Relaxed surfaces of As2TeSe2 (C2/m)

Miller indices refer to the conventional cell with roughly a = 15.1 Å, b = 3.9 Å, c = 9.7 Å, beta = 95.2°. A slab's termination, or an adsorbate's site, needn't be the most stable one. Unless it was free, the lattice is the bulk crystal's, which may come from another functional.

A (100) slab with C added as an adsorbate (As8CSe8Te4), relaxed in r2SCAN+rVV10 with the first 10 atoms held:
21
Lattice="7.6834 0 0 0 9.5074 0 0 0 20.6486" pbc="T T F"
Te 0 6.213 5.881
Te 3.842 6.213 5.881
As 1.921 4.907 7.221
As 5.763 4.907 7.221
Se 1.921 9.439 7.477
Se 5.763 9.439 7.477
As 0 7.873 8.414
As 3.842 7.873 8.414
Se 0 2.783 8.845
Se 3.842 2.783 8.845
Se 1.977 6.165 9.273
Se 5.759 6.153 9.275
As 1.923 1.114 9.627
As 5.766 0.903 9.759
Se 3.856 8.916 10.645
Se 7.652 8.945 10.654
As 0.006 4.233 10.862
As 3.958 3.673 11.04
C 7.174 3.111 12.296
Te 5.453 2 12.486
Te 1.548 3.089 12.705

A (100) slab with C added as an adsorbate (As8CSe8Te4, net moment 2 μB), relaxed in r2SCAN+rVV10 with the first 10 atoms held:
21
Lattice="7.6834 0 0 0 9.5074 0 0 0 20.6486" pbc="T T F"
Te 0 6.213 5.881
Te 3.842 6.213 5.881
As 1.921 4.907 7.221
As 5.763 4.907 7.221
Se 1.921 9.439 7.477
Se 5.763 9.439 7.477
As 0 7.873 8.414
As 3.842 7.873 8.414
Se 0 2.783 8.845
Se 3.842 2.783 8.845
Se 1.927 6.146 9.314
Se 5.77 6.134 9.296
As 1.597 0.955 9.672
As 5.84 0.835 9.756
C 7.64 9.176 10.077
Se 3.955 8.882 10.674
As 3.82 3.893 10.932
As 7.655 3.953 10.989
Se 0.065 8.39 11.729
Te 1.866 2.634 12.298
Te 5.759 2.602 12.29

A (100) slab with C added as an adsorbate (As8CSe8Te4, net moment 2 μB), relaxed in r2SCAN+rVV10 with the first 10 atoms held:
21
Lattice="7.6834 0 0 0 9.5074 0 0 0 20.6486" pbc="T T F"
Te 0 6.213 5.881
Te 3.842 6.213 5.881
As 1.921 4.907 7.221
As 5.763 4.907 7.221
Se 1.921 9.439 7.477
Se 5.763 9.439 7.477
As 0 7.873 8.414
As 3.842 7.873 8.414
Se 0 2.783 8.845
Se 3.842 2.783 8.845
Se 5.762 6.12 9.295
Se 1.922 6.162 9.399
As 1.918 1.087 9.673
As 5.763 1.022 10.044
C 1.921 4.733 10.553
Se 0.005 8.942 10.679
Se 3.84 8.941 10.679
As 0.23 3.885 11.051
As 3.611 3.878 11.052
Te 1.916 2.311 12.382
Te 5.767 2.029 12.562

A (100) slab with C added as an adsorbate (As8CSe8Te4, net moment 2 μB), relaxed in HSE06+D4 with the first 10 atoms held:
21
Lattice="7.6834 0 0 0 9.5074 0 0 0 20.6486" pbc="T T F"
Te 0 6.213 5.881
Te 3.842 6.213 5.881
As 1.921 4.907 7.221
As 5.763 4.907 7.221
Se 1.921 9.439 7.477
Se 5.763 9.439 7.477
As 0 7.873 8.414
As 3.842 7.873 8.414
Se 0 2.783 8.845
Se 3.842 2.783 8.845
Se 5.767 6.141 9.275
Se 1.928 6.154 9.295
As 1.561 0.983 9.635
As 5.818 0.821 9.742
C 7.622 9.193 10.047
Se 3.981 8.889 10.651
As 3.818 3.933 10.89
As 7.653 3.988 10.943
Se 0.062 8.43 11.696
Te 1.862 2.695 12.247
Te 5.757 2.653 12.232
